Relaxed point defects in AlSiSnLiN4 (I-4)

Each is one defect in a periodic cell, named by the atoms that it adds and removes. Nearby atoms may have rearranged, and its site needn't be the most stable one. Unless it was free, the lattice is the bulk crystal's, which may come from another functional.

One interstitial Al atom (Al11Li10N40Si10Sn10, charge +3), loosely relaxed in r2SCAN:
81
Lattice="-4.6123 0 8.3948 -9.2245 4.6123 0 -6.9184 -6.9184 -4.1974" pbc="T T T"
N -10.594 -3.524 -3.152
N -7.845 -5.69 -3.144
Si -11.517 -4.625 -2.162
Li -13.863 -2.313 -2.177
Si -6.919 -4.61 -2.138
Li -9.211 -2.336 -2.137
Si -11.558 -0.003 -2.137
N -12.633 -3.68 -1.196
N -15.052 -0.943 -1.155
N -10.44 -5.529 -1.138
N -7.993 -3.678 -1.122
N -10.45 -0.922 -1.148
N -5.832 -0.949 -1.1
N -12.619 0.934 -1.129
N -8.006 0.948 -1.124
Al -13.818 -4.59 -0.068
Sn -11.505 -2.371 -0.143
Al -13.868 0.009 -0.089
Al -9.204 -0.011 -0.081
Sn -11.547 2.376 -0.136
Al -9.22 -4.613 -0.034
Sn -16.144 -2.284 -0.041
Sn -6.92 -2.322 -0.003
Al -4.6 -0.007 -0.027
Sn -6.906 2.309 -0.022
N -14.717 -3.339 1.012
N -8.344 3.344 1.03
N -10.174 -3.371 1.057
N -5.529 -3.423 1.071
N -17.521 -1.219 1.062
N -12.807 -1.162 1.062
N -8.306 -1.194 1.062
N -3.652 -1.239 1.066
N -10.257 1.163 1.07
N -5.536 1.206 1.055
Al -11.534 0 1.844
Li -11.534 -4.624 2.048
Si -9.258 -2.269 2.033
Si -4.576 -2.342 2.036
Li -16.177 0.003 2.05
Li -6.883 -0.009 2.041
Si -18.452 -2.306 2.062
Si -13.82 -2.305 2.064
Li -2.292 0.016 2.06
Si -9.238 2.306 2.07
N -14.937 -1.385 3.032
N -10.432 -1.208 2.994
N -12.627 1.207 2.997
N -8.125 1.382 3.036
N -10.31 -5.988 3.058
N -17.371 -3.253 3.051
N -12.753 -3.238 3.055
N -8.219 -3.156 3.091
N -5.615 -1.453 3.09
N -10.304 3.233 3.07
Sn -9.235 -4.618 4.146
Al -16.16 -2.329 4.145
Al -6.915 -2.305 4.148
Li -11.529 -0.003 4.061
Sn -4.601 0.013 4.142
Al -11.524 -6.908 4.158
Sn -13.842 -4.625 4.159
Al -11.567 -2.386 4.187
Sn -13.974 -0.048 4.212
Sn -9.084 0.04 4.213
Al -11.495 2.38 4.197
N -17.069 -1.078 5.23
N -5.992 1.094 5.218
N -12.472 3.531 5.248
N -10.587 -3.522 5.255
N -12.457 -1.065 5.251
N -7.818 -1.105 5.279
N -15.235 1.11 5.279
N -10.598 1.057 5.254
Li -13.815 2.329 6.249
Li -9.248 -2.309 6.253
Si -11.524 -0.006 6.344
Si -6.887 0.025 6.252
Li -9.2 2.329 6.274
N -5.797 -0.914 7.229
N -7.997 0.92 7.25

One interstitial Al atom (Al11Li10N40Si10Sn10, charge +2, atomic moments summing to 0.7 μB), relaxed in r2SCAN:
81
Lattice="-4.6123 0 8.3948 -9.2245 4.6123 0 -6.9184 -6.9184 -4.1974" pbc="T T T"
N -7.846 -5.689 -3.142
N -10.594 -3.524 -3.146
Si -11.517 -4.624 -2.159
Li -13.86 -2.314 -2.168
Si -6.921 -4.61 -2.138
Li -9.21 -2.33 -2.136
Si -11.564 -0.002 -2.135
N -12.628 -3.682 -1.191
N -15.054 -0.943 -1.156
N -10.451 -0.922 -1.152
N -10.438 -5.532 -1.14
N -7.994 -3.682 -1.123
N -5.826 -0.944 -1.1
N -12.633 0.924 -1.126
N -8.008 0.942 -1.12
Al -13.816 -4.591 -0.067
Sn -11.505 -2.367 -0.13
Al -13.876 0.007 -0.082
Al -9.208 -0.013 -0.081
Sn -11.546 2.373 -0.142
Al -9.217 -4.618 -0.036
Sn -16.14 -2.288 -0.038
Sn -6.92 -2.316 -0.005
Al -4.598 -0.004 -0.03
Sn -6.911 2.305 -0.021
N -14.716 -3.349 1.014
N -8.34 3.353 1.03
N -10.166 -3.388 1.053
N -5.53 -3.422 1.073
N -17.518 -1.221 1.063
N -12.825 -1.162 1.064
N -8.314 -1.196 1.063
N -3.656 -1.231 1.059
N -10.244 1.164 1.065
N -5.532 1.207 1.056
Al -11.537 0.002 1.832
Si -9.269 -2.27 2.032
Si -4.567 -2.343 2.033
Li -6.887 -0.011 2.042
Li -11.531 -4.621 2.051
Si -18.451 -2.305 2.064
Si -13.829 -2.307 2.066
Li -16.175 0.005 2.056
Li -2.292 0.012 2.056
Si -9.232 2.307 2.069
N -14.953 -1.402 3.03
N -10.469 -1.231 2.964
N -12.599 1.228 2.971
N -8.11 1.396 3.029
N -10.306 -5.986 3.061
N -17.374 -3.253 3.055
N -12.756 -3.241 3.053
N -8.22 -3.15 3.088
N -5.614 -1.456 3.086
N -10.3 3.238 3.066
Sn -9.228 -4.614 4.148
Al -16.161 -2.332 4.149
Li -11.53 -0.002 4.057
Sn -4.604 0.01 4.14
Al -11.521 -6.902 4.162
Sn -13.843 -4.622 4.158
Al -11.565 -2.386 4.183
Al -6.917 -2.302 4.153
Sn -13.978 -0.04 4.212
Sn -9.085 0.03 4.207
Al -11.496 2.382 4.19
N -17.071 -1.084 5.236
N -5.986 1.097 5.222
N -12.47 3.537 5.246
N -10.588 -3.527 5.255
N -12.44 -1.08 5.26
N -7.798 -1.112 5.297
N -15.255 1.121 5.296
N -10.615 1.074 5.261
Li -13.817 2.326 6.249
Li -9.244 -2.306 6.253
Si -11.523 -0.006 6.34
Si -6.88 0.024 6.256
Li -9.205 2.324 6.27
N -5.785 -0.904 7.236
N -7.994 0.921 7.25

One interstitial Si atom (Al10Li10N40Si11Sn10, charge +4), loosely relaxed in r2SCAN:
81
Lattice="-4.6123 0 8.3948 -9.2245 4.6123 0 -6.9184 -6.9184 -4.1974" pbc="T T T"
N -7.854 -5.678 -3.133
N -10.605 -3.509 -3.15
Si -11.528 -4.608 -2.159
Li -13.883 -2.299 -2.18
Si -11.579 0.012 -2.151
Si -6.93 -4.594 -2.13
Li -9.225 -2.338 -2.128
N -12.647 -3.653 -1.198
N -10.464 -0.909 -1.172
N -12.641 0.954 -1.153
N -10.455 -5.514 -1.132
N -8.005 -3.668 -1.11
N -15.051 -0.926 -1.148
N -5.847 -0.936 -1.079
N -8.039 0.963 -1.102
Sn -11.502 -2.351 -0.16
Al -13.818 -4.567 -0.061
Al -13.874 0.046 -0.095
Al -9.233 -0.018 -0.083
Sn -11.583 2.383 -0.149
Al -9.236 -4.603 -0.026
Sn -16.155 -2.251 -0.03
Sn -6.937 -2.312 0.004
Al -4.613 0.012 -0.014
Sn -6.924 2.316 -0.008
N -14.688 -3.277 0.998
N -8.402 3.315 1.023
N -10.197 -3.352 1.058
N -5.542 -3.415 1.076
N -17.54 -1.206 1.077
N -8.325 -1.175 1.066
N -3.658 -1.23 1.072
N -12.727 -1.062 1.116
N -10.364 1.095 1.126
N -5.553 1.219 1.071
Si -11.549 0.016 1.92
Si -4.588 -2.332 2.02
Si -9.28 -2.249 2.017
Li -11.55 -4.612 2.053
Si -18.472 -2.298 2.073
Si -13.82 -2.279 2.091
Li -16.193 0.019 2.061
Li -6.899 0.004 2.051
Li -2.304 0.03 2.071
Si -9.265 2.311 2.105
N -14.947 -1.365 3.036
N -10.51 -1.119 2.953
N -12.578 1.148 2.956
N -10.334 -5.984 3.067
N -17.391 -3.246 3.06
N -12.762 -3.222 3.064
N -8.271 -3.107 3.109
N -5.599 -1.469 3.106
N -8.144 1.395 3.054
N -10.317 3.248 3.093
Sn -9.264 -4.603 4.144
Al -16.18 -2.318 4.148
Al -6.933 -2.288 4.149
Li -11.542 0.012 4.124
Sn -4.61 0.026 4.147
Sn -13.853 -4.617 4.171
Al -11.604 -2.376 4.214
Sn -13.996 -0.057 4.247
Al -11.486 2.4 4.229
Sn -9.094 0.079 4.256
N -17.089 -1.059 5.218
N -6.007 1.103 5.22
N -10.604 -3.501 5.261
N -12.473 -1.055 5.281
N -7.835 -1.094 5.286
N -15.249 1.129 5.275
N -10.617 1.075 5.291
N -12.492 3.537 5.255
Li -9.265 -2.292 6.253
Si -6.899 0.038 6.258
Li -13.834 2.343 6.254
Li -9.208 2.356 6.299
Si -11.547 0.007 6.382
N -5.817 -0.913 7.234
N -8.009 0.934 7.255
Al -4.632 0.015 8.362

One interstitial Si atom (Al10Li10N40Si11Sn10, charge +3, atomic moments summing to 0.7 μB), loosely relaxed in r2SCAN:
81
Lattice="-4.6123 0 8.3948 -9.2245 4.6123 0 -6.9184 -6.9184 -4.1974" pbc="T T T"
Al -6.906 -6.896 -4.182
N -7.86 -5.667 -3.126
N -10.612 -3.501 -3.145
Si -11.533 -4.606 -2.158
Li -13.874 -2.307 -2.167
Si -6.937 -4.578 -2.139
Li -9.221 -2.322 -2.133
Si -11.571 0.006 -2.15
N -10.451 -5.522 -1.15
N -12.648 -3.663 -1.185
N -15.065 -0.923 -1.166
N -10.468 -0.921 -1.165
N -12.635 0.951 -1.156
N -8.006 -3.657 -1.116
N -5.854 -0.918 -1.081
N -8.058 0.959 -1.088
Sn -11.571 2.389 -0.16
Sn -11.508 -2.362 -0.14
Al -9.248 -0.02 -0.071
Al -13.894 0.054 -0.119
Al -13.828 -4.579 -0.048
Al -9.232 -4.611 -0.042
Sn -16.162 -2.259 -0.046
Sn -6.947 -2.289 -0.002
Al -4.609 0.014 -0.022
Sn -6.932 2.311 -0.008
N -10.184 -3.384 1.04
N -14.713 -3.287 1
N -5.553 -3.405 1.059
N -17.537 -1.207 1.071
N -8.339 -1.179 1.066
N -3.66 -1.234 1.058
N -12.805 -1.066 1.065
N -10.376 1.093 1.122
N -5.553 1.218 1.068
N -8.386 3.306 1.062
Si -11.584 -0.019 1.872
Si -4.584 -2.338 2.011
Si -9.318 -2.24 2.014
Li -11.538 -4.609 2.062
Si -18.473 -2.292 2.078
Si -13.845 -2.276 2.078
Li -16.197 0.03 2.055
Li -6.931 0.006 2.067
Li -2.308 0.02 2.055
Si -9.258 2.284 2.136
N -10.654 -1.214 2.786
N -12.584 1.139 2.935
N -14.958 -1.359 3.037
N -10.322 -5.977 3.088
N -17.397 -3.237 3.073
N -12.787 -3.219 3.057
N -8.281 -3.082 3.115
N -5.59 -1.474 3.101
N -8.146 1.387 3.1
N -10.331 3.249 3.082
Li -11.453 0.02 4.094
Sn -4.615 0.032 4.141
Sn -13.857 -4.606 4.174
Sn -9.256 -4.584 4.15
Al -11.593 -2.355 4.167
Al -16.184 -2.31 4.152
Al -6.916 -2.289 4.165
Sn -13.965 -0.057 4.231
Al -11.489 2.408 4.24
Sn -9.065 -0.012 4.329
N -10.615 -3.49 5.247
N -17.094 -1.058 5.226
N -5.974 1.122 5.244
N -12.448 -1.038 5.258
N -15.229 1.106 5.269
N -10.645 1.149 5.34
N -12.499 3.555 5.254
N -7.693 -1.133 5.386
Li -9.257 -2.263 6.231
Si -6.834 0.039 6.298
Li -13.83 2.346 6.26
Li -9.214 2.348 6.29
Si -11.546 0.039 6.369
N -5.758 -0.902 7.293
N -7.984 0.931 7.266

One interstitial Sn atom (Al10Li10N40Si10Sn11, charge +4), loosely relaxed in r2SCAN:
81
Lattice="-4.6123 0 8.3948 -9.2245 4.6123 0 -6.9184 -6.9184 -4.1974" pbc="T T T"
N -7.794 -5.69 -3.111
N -10.521 -3.549 -3.072
Si -11.494 -4.644 -2.115
Si -6.899 -4.605 -2.103
Li -13.779 -2.401 -2.079
Li -9.17 -2.297 -2.126
Si -11.427 -0.006 -2.078
N -10.409 -5.605 -1.143
N -12.559 -3.71 -1.1
N -7.944 -3.654 -1.114
N -15.014 -0.923 -1.118
N -10.354 -0.937 -1.098
N -5.738 -0.906 -1.134
N -12.549 0.934 -1.138
N -7.943 0.929 -1.123
Al -9.225 -4.578 -0.206
Sn -16.061 -2.399 -0.137
Sn -11.498 -2.296 -0.065
Sn -6.888 -2.209 -0.121
Al -13.732 -0.023 -0.083
Al -9.158 0.016 -0.011
Al -4.549 0.006 -0.007
Sn -11.463 2.303 -0.019
Sn -6.873 2.276 0.012
N -10.082 -3.368 1.013
N -14.729 -3.384 1.076
N -5.522 -3.399 1.052
N -3.659 -1.268 1.056
N -17.453 -1.191 1.073
N -12.862 -1.215 1.07
N -8.204 -1.209 1.093
N -10.11 1.205 1.074
N -5.498 1.202 1.085
N -8.24 3.39 1.085
Si -13.757 -2.33 2.049
Si -9.195 -2.241 2.036
Li -2.28 -0.033 2.044
Li -11.694 -4.603 2.092
Li -9.454 -4.633 2.114
Si -18.399 -2.391 2.146
Si -4.534 -2.285 2.121
Sn -16.038 -0.009 2.092
Li -11.468 0.001 2.077
Li -6.857 0.004 2.103
Si -9.175 2.283 2.061
N -10.294 3.225 3.035
N -10.21 -5.968 3.138
N -8.134 -3.344 3.102
N -17.286 -3.249 3.117
N -12.736 -3.21 3.118
N -14.863 -1.351 3.123
N -10.228 -1.401 3.101
N -5.658 -1.411 3.103
N -12.699 1.36 3.087
N -8.097 1.377 3.08
Sn -13.8 -4.635 4.193
Al -20.718 -2.322 4.197
Al -11.471 -2.304 4.184
Al -6.859 -2.277 4.249
Sn -9.166 0.017 4.186
Sn -4.581 -0.009 4.197
Al -11.468 2.305 4.174
Al -6.875 2.282 4.175
Al -16.092 -2.384 4.264
Sn -13.684 0.038 4.302
Sn -9.213 -4.698 4.516
N -10.567 -3.483 5.347
N -12.371 -1.106 5.316
N -7.818 -1.088 5.285
N -15.162 1.066 5.265
N -10.542 1.1 5.264
N -5.952 1.073 5.28
N -12.383 3.548 5.271
N -16.966 -1.143 5.357
Li -9.151 -2.252 6.301
Si -11.442 0.028 6.282
Si -6.877 -0.007 6.292
Li -13.772 2.326 6.311
Li -9.168 2.288 6.287
N -5.779 -0.931 7.281
N -7.953 0.929 7.289

One interstitial Sn atom (Al10Li10N40Si10Sn11, charge +2), loosely relaxed in r2SCAN:
81
Lattice="-4.6123 0 8.3948 -9.2245 4.6123 0 -6.9184 -6.9184 -4.1974" pbc="T T T"
Al -16.125 -2.311 -4.173
N -7.819 -5.676 -3.107
N -10.548 -3.56 -3.086
Si -11.533 -4.642 -2.135
Si -6.884 -4.601 -2.12
Li -13.791 -2.391 -2.09
Li -9.169 -2.296 -2.134
Si -11.417 0 -2.076
N -10.464 -5.603 -1.189
N -14.953 -0.929 -1.238
N -12.577 -3.7 -1.104
N -7.943 -3.678 -1.102
N -10.351 -0.934 -1.081
N -5.731 -0.905 -1.125
N -12.527 0.937 -1.124
N -7.947 0.91 -1.112
Al -9.279 -4.606 -0.215
Sn -11.512 -2.291 -0.052
Sn -6.867 -2.231 -0.098
Al -13.753 -0.01 -0.086
Al -13.792 -4.629 0
Sn -16.055 -2.255 -0.005
Al -9.156 0.012 0.017
Al -4.54 0.018 -0.005
Sn -11.466 2.312 0.008
Sn -6.896 2.299 -0.017
N -8.606 -5.912 0.963
N -10.1 -3.365 1.015
N -5.406 -3.267 0.994
N -14.7 -3.405 1.112
N -12.867 -1.208 1.083
N -8.201 -1.22 1.097
N -3.584 -1.179 1.098
N -10.097 1.224 1.105
N -5.533 1.215 1.052
N -8.249 3.392 1.088
Sn -15.947 -0.166 1.89
Si -9.173 -2.276 2.044
Li -9.416 -4.663 2.096
Li -11.662 -4.62 2.098
Si -18.509 -2.406 2.111
Si -13.75 -2.33 2.088
Si -4.503 -2.244 2.099
Li -11.466 0.004 2.079
Li -6.853 0.007 2.099
Li -2.24 -0.005 2.094
Si -9.17 2.316 2.108
N -8.098 -3.385 3.059
N -17.325 -3.21 3.095
N -12.695 -3.232 3.117
N -10.21 -1.403 3.096
N -5.648 -1.398 3.087
N -12.677 1.381 3.077
N -8.083 1.375 3.091
N -10.235 3.268 3.119
N -10.258 -5.966 3.168
N -14.781 -1.391 3.246
Sn -13.805 -4.626 4.182
Al -11.458 -2.298 4.182
Al -6.851 -2.315 4.198
Sn -9.156 0.012 4.189
Sn -4.563 -0.025 4.201
Al -11.459 2.316 4.191
Al -16.09 -2.359 4.251
Sn -13.683 0.053 4.29
Sn -9.201 -4.699 4.498
N -10.558 -3.468 5.333
N -12.351 -1.095 5.312
N -7.796 -1.107 5.265
N -15.152 1.078 5.278
N -10.532 1.097 5.273
N -5.939 1.062 5.279
N -12.497 3.416 5.331
N -16.956 -1.139 5.368
Li -9.142 -2.262 6.304
Si -11.435 0.022 6.291
Si -6.87 -0.017 6.285
Li -13.823 2.285 6.331
Li -9.172 2.312 6.277
N -5.787 -0.93 7.299
N -7.954 0.931 7.269

One interstitial Sn atom (Al10Li10N40Si10Sn11, charge +3, atomic moments summing to 0.7 μB), loosely relaxed in r2SCAN:
81
Lattice="-4.6123 0 8.3948 -9.2245 4.6123 0 -6.9184 -6.9184 -4.1974" pbc="T T T"
Al -16.112 -2.316 -4.19
N -7.801 -5.685 -3.107
N -10.535 -3.557 -3.076
Si -11.513 -4.645 -2.121
Si -6.894 -4.602 -2.106
Li -13.782 -2.396 -2.083
Li -9.171 -2.295 -2.129
Si -11.421 -0.006 -2.077
N -10.437 -5.605 -1.156
N -12.568 -3.705 -1.1
N -7.951 -3.659 -1.116
N -14.999 -0.92 -1.147
N -10.353 -0.941 -1.09
N -5.737 -0.902 -1.129
N -12.536 0.935 -1.134
N -7.947 0.92 -1.116
Al -9.245 -4.593 -0.212
Sn -16.067 -2.343 -0.082
Sn -11.502 -2.298 -0.054
Sn -6.876 -2.222 -0.108
Al -13.737 -0.011 -0.079
Al -9.158 0.009 0.001
Al -4.544 0.015 -0.007
Sn -11.463 2.311 -0.01
Sn -6.885 2.282 0.003
N -8.404 -5.887 1.004
N -10.088 -3.375 1.021
N -5.427 -3.302 1
N -14.723 -3.385 1.091
N -12.863 -1.214 1.077
N -8.207 -1.219 1.097
N -3.607 -1.207 1.08
N -10.104 1.213 1.082
N -5.515 1.205 1.074
N -8.245 3.392 1.088
Si -9.186 -2.26 2.049
Sn -15.995 -0.068 1.977
Li -9.415 -4.653 2.103
Li -11.669 -4.609 2.094
Si -18.452 -2.411 2.13
Si -13.756 -2.327 2.071
Si -4.507 -2.254 2.106
Li -11.465 0 2.08
Li -6.859 0.002 2.101
Li -2.26 -0.017 2.066
Si -9.176 2.294 2.079
N -10.23 -5.966 3.143
N -8.125 -3.354 3.099
N -17.308 -3.238 3.111
N -12.715 -3.225 3.114
N -10.228 -1.398 3.097
N -5.653 -1.406 3.093
N -12.687 1.37 3.081
N -8.092 1.378 3.085
N -10.271 3.238 3.07
N -14.821 -1.381 3.192
Sn -13.801 -4.63 4.191
Al -11.466 -2.303 4.185
Al -6.857 -2.295 4.227
Sn -9.165 0.014 4.187
Sn -4.582 -0.018 4.2
Al -11.468 2.306 4.181
Al -6.877 2.289 4.186
Al -16.094 -2.375 4.259
Sn -13.684 0.042 4.289
Sn -9.205 -4.689 4.5
N -10.563 -3.48 5.344
N -12.363 -1.1 5.313
N -7.807 -1.092 5.276
N -15.158 1.067 5.27
N -10.538 1.101 5.27
N -5.949 1.074 5.28
N -12.446 3.482 5.298
N -16.967 -1.143 5.365
Li -9.149 -2.257 6.305
Si -11.441 0.025 6.286
Si -6.875 -0.007 6.289
Li -13.797 2.302 6.316
Li -9.172 2.3 6.288
N -5.782 -0.927 7.286
N -7.954 0.936 7.279

One interstitial Sn atom (Al10Li10N40Si10Sn11, charge +1, atomic moments summing to 0.7 μB), loosely relaxed in r2SCAN:
81
Lattice="-4.6123 0 8.3948 -9.2245 4.6123 0 -6.9184 -6.9184 -4.1974" pbc="T T T"
Al -16.117 -2.304 -4.167
N -7.823 -5.679 -3.102
N -10.543 -3.575 -3.087
Si -11.526 -4.654 -2.141
Si -6.89 -4.599 -2.117
Li -13.784 -2.392 -2.111
Li -9.168 -2.297 -2.136
Si -11.404 -0.002 -2.09
N -14.926 -0.931 -1.291
N -10.462 -5.607 -1.185
N -12.575 -3.709 -1.122
N -7.952 -3.69 -1.088
N -10.346 -0.933 -1.085
N -5.758 -0.902 -1.115
N -12.514 0.932 -1.14
N -7.958 0.917 -1.104
Al -9.285 -4.61 -0.188
Sn -11.508 -2.299 -0.07
Sn -6.881 -2.246 -0.074
Al -13.749 -0.026 -0.111
Sn -16.011 -2.218 0.042
Al -9.165 0.019 0.023
Al -4.544 0.015 -0.013
Sn -11.47 2.316 -0.004
Sn -6.895 2.302 -0.021
N -5.363 -3.269 0.924
N -8.628 -5.894 0.976
N -10.114 -3.354 1.024
N -5.534 1.209 1.048
N -14.659 -3.458 1.11
N -12.865 -1.232 1.063
N -8.227 -1.217 1.108
N -3.58 -1.17 1.095
N -10.103 1.243 1.105
N -8.246 3.389 1.088
Sn -15.882 -0.18 1.967
Li -11.623 -4.652 2.082
Li -9.376 -4.628 2.13
Si -18.508 -2.386 2.114
Si -13.707 -2.386 2.079
Si -4.508 -2.258 2.074
Si -9.235 -2.239 2.077
Li -11.489 0.027 2.061
Li -6.864 -0.002 2.093
Li -2.225 0 2.11
Si -9.17 2.327 2.12
N -12.63 -3.285 3.098
N -17.324 -3.213 3.091
N -5.658 -1.415 3.067
N -10.295 -1.322 3.076
N -12.67 1.393 3.067
N -8.084 1.363 3.085
N -10.209 3.285 3.149
N -10.252 -5.961 3.187
N -8.269 -3.259 3.172
N -14.698 -1.523 3.265
Sn -13.792 -4.625 4.173
Al -16.078 -2.37 4.241
Al -11.472 -2.284 4.185
Al -6.886 -2.33 4.179
Sn -13.713 0.044 4.241
Sn -9.172 0.015 4.194
Sn -4.559 -0.049 4.186
Al -11.452 2.325 4.196
Al -6.86 2.269 4.182
Sn -9.212 -4.673 4.523
N -12.378 -1.079 5.307
N -7.8 -1.097 5.269
N -5.924 1.046 5.264
N -15.146 1.087 5.277
N -10.539 1.102 5.287
N -12.494 3.419 5.338
N -10.586 -3.442 5.352
N -16.939 -1.136 5.351
Li -9.158 -2.257 6.311
Si -11.457 0.023 6.292
Si -6.865 -0.015 6.279
Li -13.824 2.284 6.324
Li -9.162 2.311 6.27
N -5.782 -0.924 7.298
N -7.95 0.929 7.267

N in place of one Li atom (Al10Li9N41Si10Sn10, charge +2), loosely relaxed in r2SCAN:
80
Lattice="-4.6123 0 8.3948 -9.2245 4.6123 0 -6.9184 -6.9184 -4.1974" pbc="T T T"
N -7.833 -5.708 -3.106
N -10.608 -3.542 -3.102
Li -9.256 -2.312 -2.153
Si -11.543 -4.619 -2.109
Si -6.876 -4.639 -2.127
Li -13.848 -2.322 -2.098
Si -11.581 -0.001 -2.073
N -7.98 -3.682 -1.158
N -10.445 -5.547 -1.126
N -12.614 -3.689 -1.084
N -15.067 -0.941 -1.065
N -10.472 -0.928 -1.1
N -5.804 -0.922 -1.146
N -7.997 0.932 -1.133
N -12.677 0.911 -1.03
Sn -7 -2.217 -0.154
Al -9.211 -4.617 -0.064
Sn -16.144 -2.332 0.016
Sn -11.538 -2.312 -0.006
Al -13.868 -0.074 0.048
Al -9.248 0.045 -0.047
Al -4.632 0.003 0
Sn -11.547 2.286 0.022
Sn -6.923 2.3 -0.009
Al -9.227 4.594 0.001
N -17.602 -1.28 1.01
N -8.276 -1.16 1.028
N -14.762 -3.397 1.111
N -10.102 -3.39 1.062
N -3.801 -1.318 1.059
N -12.897 -1.228 1.141
N -10.166 1.21 1.106
N -5.56 1.215 1.091
N -8.292 3.382 1.089
N -5.883 -3.399 1.333
Si -9.185 -2.258 1.975
Li -11.521 -4.618 2.099
N -6.896 -4.087 2.101
Si -18.455 -2.34 2.095
Si -13.814 -2.342 2.121
Li -11.536 -0.004 2.115
Li -6.91 0.037 2.099
Li -2.29 0.005 2.101
Si -9.221 2.304 2.096
Si -4.651 -2.24 2.215
N -7.835 -3.267 2.862
N -10.316 -6.003 3.072
N -12.719 -3.267 3.106
N -17.365 -3.242 3.095
N -10.163 -1.483 3.14
N -12.812 1.356 3.11
N -8.132 1.379 3.098
N -10.318 3.231 3.085
N -14.843 -1.46 3.199
N -5.695 -1.295 3.174
Sn -9.187 -4.666 4.128
Sn -13.834 -4.622 4.209
Al -16.151 -2.329 4.201
Al -11.488 -2.343 4.189
Sn -9.191 0.011 4.199
Sn -4.585 0.067 4.25
Al -11.535 2.302 4.177
Al -6.92 2.303 4.208
Al -6.829 -2.234 4.282
Sn -13.858 -0.025 4.252
N -10.525 -3.564 5.256
N -17.081 -1.083 5.279
N -12.424 -1.102 5.274
N -7.86 -1.099 5.312
N -15.242 1.085 5.333
N -10.592 1.083 5.254
N -6.002 1.09 5.325
N -12.469 3.506 5.286
Li -9.209 -2.325 6.288
Si -11.521 0.015 6.255
Si -6.923 -0.006 6.325
Li -13.841 2.306 6.313
Li -9.219 2.302 6.304
N -5.851 -0.952 7.32
N -8.006 0.915 7.325

N in place of one Li atom (Al10Li9N41Si10Sn10, charge +4), loosely relaxed in r2SCAN:
80
Lattice="-4.6123 0 8.3948 -9.2245 4.6123 0 -6.9184 -6.9184 -4.1974" pbc="T T T"
N -7.844 -5.7 -3.122
N -10.603 -3.533 -3.1
Li -9.258 -2.316 -2.152
Si -11.545 -4.617 -2.116
Si -6.901 -4.638 -2.135
Li -13.852 -2.348 -2.102
Si -11.561 0.002 -2.065
N -7.994 -3.685 -1.154
N -10.447 -5.553 -1.131
N -12.617 -3.695 -1.091
N -15.075 -0.941 -1.092
N -10.456 -0.931 -1.097
N -5.803 -0.931 -1.141
N -7.988 0.936 -1.131
N -12.67 0.915 -1.049
Sn -7.017 -2.214 -0.177
Al -9.229 -4.604 -0.076
Sn -16.141 -2.343 -0.023
Sn -11.546 -2.313 -0.031
Al -13.844 -0.101 -0.013
Al -9.243 0.049 -0.043
Al -4.636 -0.002 0.003
Sn -11.543 2.278 0.018
Sn -6.916 2.299 0.004
Al -9.242 4.589 0.003
N -17.56 -1.249 1.027
N -8.269 -1.183 1.045
N -14.777 -3.385 1.099
N -10.121 -3.397 1.062
N -3.812 -1.343 1.053
N -12.9 -1.221 1.115
N -10.167 1.203 1.108
N -5.554 1.212 1.091
N -8.293 3.382 1.083
N -5.924 -3.497 1.363
Si -9.243 -2.243 1.948
Li -11.52 -4.612 2.109
N -6.9 -4.085 2.096
Si -18.436 -2.321 2.132
Si -13.836 -2.316 2.075
Li -11.538 -0.001 2.105
Li -6.907 0.033 2.101
Li -2.3 -0.003 2.085
Si -9.217 2.297 2.086
Si -4.608 -2.227 2.251
N -7.766 -3.392 2.851
N -10.315 -5.997 3.08
N -17.356 -3.234 3.104
N -12.796 -3.2 3.137
N -12.796 1.359 3.133
N -8.13 1.378 3.093
N -10.318 3.235 3.067
N -10.158 -1.494 3.15
N -14.877 -1.392 3.166
N -5.688 -1.309 3.179
Sn -9.226 -4.698 4.205
Sn -13.858 -4.633 4.208
Al -16.155 -2.333 4.215
Al -11.495 -2.331 4.197
Sn -9.18 0.014 4.196
Al -11.501 2.302 4.179
Al -6.927 2.304 4.203
Al -6.796 -2.228 4.317
Sn -13.828 -0.011 4.282
Sn -4.601 0.092 4.252
N -12.408 3.578 5.248
N -10.547 -3.551 5.262
N -17.067 -1.085 5.294
N -12.422 -1.103 5.291
N -7.857 -1.102 5.304
N -15.224 1.081 5.339
N -10.581 1.079 5.257
N -6.006 1.103 5.339
Li -9.206 -2.317 6.286
Si -11.508 0.022 6.262
Si -6.929 -0.01 6.329
Li -13.835 2.315 6.341
Li -9.219 2.301 6.306
N -5.853 -0.957 7.315
N -8.015 0.907 7.323
